Relaxed crystal structures

Cu4ZrS4 (I-42m), relaxed in r2SCAN:
{"group": "I-42m", "cell": {"a": 5.7, "c": 10.258}, "sites": [["Cu", "4c", 0, 0.5, 0], ["Cu", "4d", 0, 0.5, 0.25], ["Zr", "2a", 0, 0, 0], ["S", "8i", 0.2537, 0.2537, 0.1268]]}
